Relaxed structures: Ra2CdBi2

In Ra2CdBi2, one Cd atom in 6 was replaced by Li, Zn or In. All runs used one cell of 30 atoms, in which the atoms and the lattice relaxed.

Ra2CdBi2 (C2/c), relaxed in r2SCAN:
{"group": "C2/c", "cell": {"a": 10.692, "b": 15.035, "c": 7.449, "beta": 134.15}, "sites": [["Bi", "8f", 0.2135, 0.1147, 0.7135], ["Cd", "4e", 0, 0, 0.75], ["Ra", "8f", 0.2013, 0.3629, 0.7014]]}

Ra2CdBi2 (C2/c), relaxed in PBEsol:
{"group": "C2/c", "cell": {"a": 10.529, "b": 14.824, "c": 7.331, "beta": 134.11}, "sites": [["Bi", "8f", 0.2144, 0.1156, 0.7143], ["Cd", "4e", 0, 0, 0.75], ["Ra", "8f", 0.2017, 0.3634, 0.7018]]}

Li substituting for Cd in Ra2CdBi2 (C2/c), 1 in 6, relaxed in r2SCAN:
{"group": "C2", "cell": {"a": 10.658, "b": 15.048, "c": 16.696, "beta": 106.89}, "sites": [["Bi", "4c", 0.0599, 0.3631, 0.6546], ["Bi", "4c", 0.0609, 0.6368, 0.1554], ["Bi", "4c", 0.1062, 0.8633, 0.6789], ["Bi", "4c", 0.108, 0.1364, 0.1777], ["Bi", "4c", 0.2259, 0.8651, 0.9884], ["Bi", "4c", 0.2262, 0.1354, 0.4873], ["Cd", "2b", 0, 0.2487, 0.5], ["Cd", "4c", 0.1647, 0.7505, 0.8363], ["Cd", "4c", 0.1664, 0.25, 0.3318], ["Li", "2a", 0, 0.7501, 0], ["Ra", "4c", 0.0507, 0.6118, 0.6527], ["Ra", "4c", 0.0517, 0.3896, 0.1485], ["Ra", "4c", 0.1142, 0.8867, 0.1783], ["Ra", "4c", 0.1167, 0.1118, 0.6837], ["Ra", "4c", 0.2183, 0.8868, 0.484], ["Ra", "4c", 0.2235, 0.1133, 0.9834]]}

Li substituting for Cd in Ra2CdBi2 (C2/c), 1 in 6, relaxed in PBEsol:
{"group": "C2", "cell": {"a": 10.49, "b": 14.845, "c": 16.425, "beta": 106.78}, "sites": [["Bi", "4c", 0.0606, 0.364, 0.6551], ["Bi", "4c", 0.0617, 0.6364, 0.1552], ["Bi", "4c", 0.1054, 0.864, 0.6788], ["Bi", "4c", 0.1073, 0.1356, 0.1771], ["Bi", "4c", 0.2261, 0.8653, 0.9891], ["Bi", "4c", 0.227, 0.1347, 0.4876], ["Cd", "2b", 0, 0.2488, 0.5], ["Cd", "4c", 0.1649, 0.7505, 0.8362], ["Cd", "4c", 0.1664, 0.25, 0.3318], ["Li", "2a", 0, 0.7501, 0], ["Ra", "4c", 0.0509, 0.6121, 0.6527], ["Ra", "4c", 0.0519, 0.3894, 0.1487], ["Ra", "4c", 0.1141, 0.8864, 0.1785], ["Ra", "4c", 0.1164, 0.1122, 0.6835], ["Ra", "4c", 0.2185, 0.8866, 0.4843], ["Ra", "4c", 0.2235, 0.1132, 0.9837]]}

Zn substituting for Cd in Ra2CdBi2 (C2/c), 1 in 6, relaxed in r2SCAN:
{"group": "C2", "cell": {"a": 10.661, "b": 14.999, "c": 16.711, "beta": 106.93}, "sites": [["Bi", "4c", 0.0565, 0.6377, 0.1487], ["Bi", "4c", 0.0603, 0.3651, 0.6553], ["Bi", "4c", 0.1065, 0.1351, 0.1786], ["Bi", "4c", 0.1086, 0.8654, 0.6794], ["Bi", "4c", 0.2183, 0.8611, 0.9888], ["Bi", "4c", 0.2264, 0.1355, 0.4883], ["Cd", "2b", 0, 0.2502, 0.5], ["Cd", "4c", 0.166, 0.2504, 0.3332], ["Cd", "4c", 0.1681, 0.7499, 0.8334], ["Ra", "4c", 0.0497, 0.3871, 0.1493], ["Ra", "4c", 0.0515, 0.613, 0.6513], ["Ra", "4c", 0.1134, 0.886, 0.1799], ["Ra", "4c", 0.1179, 0.1137, 0.6841], ["Ra", "4c", 0.2169, 0.8875, 0.4832], ["Ra", "4c", 0.2207, 0.1128, 0.9841], ["Zn", "2a", 0, 0.7492, 0]]}

Zn substituting for Cd in Ra2CdBi2 (C2/c), 1 in 6, relaxed in PBEsol:
{"group": "C2", "cell": {"a": 10.498, "b": 14.789, "c": 16.455, "beta": 106.88}, "sites": [["Bi", "4c", 0.0573, 0.637, 0.1491], ["Bi", "4c", 0.0607, 0.3659, 0.6556], ["Bi", "4c", 0.106, 0.1342, 0.178], ["Bi", "4c", 0.1077, 0.8662, 0.6791], ["Bi", "4c", 0.219, 0.8622, 0.9891], ["Bi", "4c", 0.2268, 0.1346, 0.4883], ["Cd", "2b", 0, 0.2501, 0.5], ["Cd", "4c", 0.166, 0.2503, 0.3329], ["Cd", "4c", 0.168, 0.7499, 0.8334], ["Ra", "4c", 0.0502, 0.3868, 0.1492], ["Ra", "4c", 0.0513, 0.6135, 0.6515], ["Ra", "4c", 0.1137, 0.8855, 0.1801], ["Ra", "4c", 0.1175, 0.114, 0.6839], ["Ra", "4c", 0.2174, 0.887, 0.4837], ["Ra", "4c", 0.2209, 0.1132, 0.9842], ["Zn", "2a", 0, 0.7495, 0]]}

In substituting for Cd in Ra2CdBi2 (C2/c), 1 in 6, relaxed in r2SCAN:
{"group": "C2", "cell": {"a": 10.709, "b": 15.058, "c": 16.824, "beta": 107.25}, "sites": [["Bi", "4c", 0.0574, 0.6329, 0.1565], ["Bi", "4c", 0.0605, 0.3649, 0.6543], ["Bi", "4c", 0.1061, 0.1352, 0.1792], ["Bi", "4c", 0.1091, 0.8651, 0.6786], ["Bi", "4c", 0.2255, 0.1355, 0.4879], ["Bi", "4c", 0.2274, 0.8665, 0.9872], ["Cd", "2b", 0, 0.2503, 0.5], ["Cd", "4c", 0.1655, 0.2501, 0.3339], ["Cd", "4c", 0.1675, 0.7499, 0.8321], ["In", "2a", 0, 0.7495, 0], ["Ra", "4c", 0.051, 0.3862, 0.1522], ["Ra", "4c", 0.0524, 0.613, 0.6496], ["Ra", "4c", 0.1146, 0.8877, 0.1837], ["Ra", "4c", 0.1155, 0.1129, 0.6821], ["Ra", "4c", 0.2173, 0.1128, 0.9849], ["Ra", "4c", 0.218, 0.8874, 0.4839]]}

In substituting for Cd in Ra2CdBi2 (C2/c), 1 in 6, relaxed in PBEsol:
{"group": "C2", "cell": {"a": 10.546, "b": 14.844, "c": 16.558, "beta": 107.15}, "sites": [["Bi", "4c", 0.0582, 0.6319, 0.1568], ["Bi", "4c", 0.0607, 0.3659, 0.6546], ["Bi", "4c", 0.106, 0.1341, 0.179], ["Bi", "4c", 0.1085, 0.8661, 0.6785], ["Bi", "4c", 0.226, 0.1348, 0.4882], ["Bi", "4c", 0.228, 0.8674, 0.9875], ["Cd", "2b", 0, 0.2504, 0.5], ["Cd", "4c", 0.1658, 0.2501, 0.3339], ["Cd", "4c", 0.1675, 0.7498, 0.8322], ["In", "2a", 0, 0.7495, 0], ["Ra", "4c", 0.0513, 0.3855, 0.1524], ["Ra", "4c", 0.0523, 0.6136, 0.6497], ["Ra", "4c", 0.1148, 0.1135, 0.6819], ["Ra", "4c", 0.1151, 0.887, 0.1836], ["Ra", "4c", 0.2171, 0.1134, 0.9846], ["Ra", "4c", 0.2182, 0.887, 0.484]]}
